Relaxed point defects in TbY3As4Au2 (P63/mmc)

Each is one defect in a periodic cell, named by the atoms that it adds and removes. Nearby atoms may have rearranged, and its site needn't be the most stable one. Unless it was free, the lattice is the bulk crystal's, which may come from another functional.

One Tb vacancy (As32Au16Tb7Y24), relaxed in r2SCAN:
79
Lattice="-8.5254 0 0 4.2627 -7.3832 0 0 0 29.2639" pbc="T T T"
Tb -2.131 -3.692 0
Tb 2.131 -3.692 0
Tb -4.263 0 0
As -4.263 -4.861 1.678
As 0 -4.922 1.651
As -6.341 -1.261 1.678
As -2.185 -1.261 1.678
Y -2.197 -6.19 3.14
Y 2.197 -6.19 3.14
Y 0 -2.385 3.14
Y -4.263 -2.461 3.233
As -6.375 -3.68 5.023
As -2.151 -3.68 5.023
As -4.263 -0.022 5.023
As 0 0 4.954
Au 0 -4.922 5.481
Au -4.263 -4.953 5.807
Au -6.421 -1.215 5.807
Au -2.104 -1.215 5.807
Y -2.049 -6.105 7.278
Y 2.049 -6.105 7.278
Y 0 -2.556 7.278
Y -4.263 -2.461 7.306
Au -4.263 -4.958 8.818
Au -6.425 -1.213 8.818
Au -2.101 -1.213 8.818
Au 0 -4.922 8.986
As -6.376 -3.681 9.674
As -2.149 -3.681 9.674
As -4.263 -0.021 9.674
As 0 0 9.72
Y -2.138 -6.156 11.37
Y 2.138 -6.156 11.37
Y -4.263 -2.461 11.378
Y 0 -2.454 11.37
As -4.263 -4.92 12.987
As 0 -4.922 12.994
As -6.392 -1.232 12.987
As -2.133 -1.232 12.987
Tb -2.131 -3.692 14.632
Tb 2.131 -3.692 14.632
Tb -4.263 0 14.632
Tb 0 0 14.632
As -2.13 -6.152 16.277
As 2.13 -6.152 16.277
As -4.263 -2.461 16.269
As 0 -2.463 16.277
Y -4.263 -4.929 17.894
Y 0 -4.922 17.886
Y -6.4 -1.227 17.894
Y -2.125 -1.227 17.894
As 0 0 19.544
As 0 -7.362 19.59
As -2.113 -3.702 19.59
As 2.113 -3.702 19.59
Au -4.263 -2.461 20.278
Au -2.162 -6.17 20.446
Au 2.162 -6.17 20.446
Au 0 -2.426 20.446
Y 0 -4.922 21.958
Y -4.263 -4.827 21.985
Y -6.312 -1.278 21.985
Y -2.214 -1.278 21.985
Au -2.158 -6.168 23.457
Au 2.158 -6.168 23.457
Au 0 -2.43 23.457
Au -4.263 -2.461 23.783
As 0 -7.361 24.241
As -2.112 -3.703 24.241
As 2.112 -3.703 24.241
As 0 0 24.31
Y 0 -4.922 26.031
Y -4.263 -4.998 26.124
Y -6.46 -1.193 26.124
Y -2.066 -1.193 26.124
As -2.078 -6.122 27.586
As 2.078 -6.122 27.586
As -4.263 -2.461 27.613
As 0 -2.523 27.586
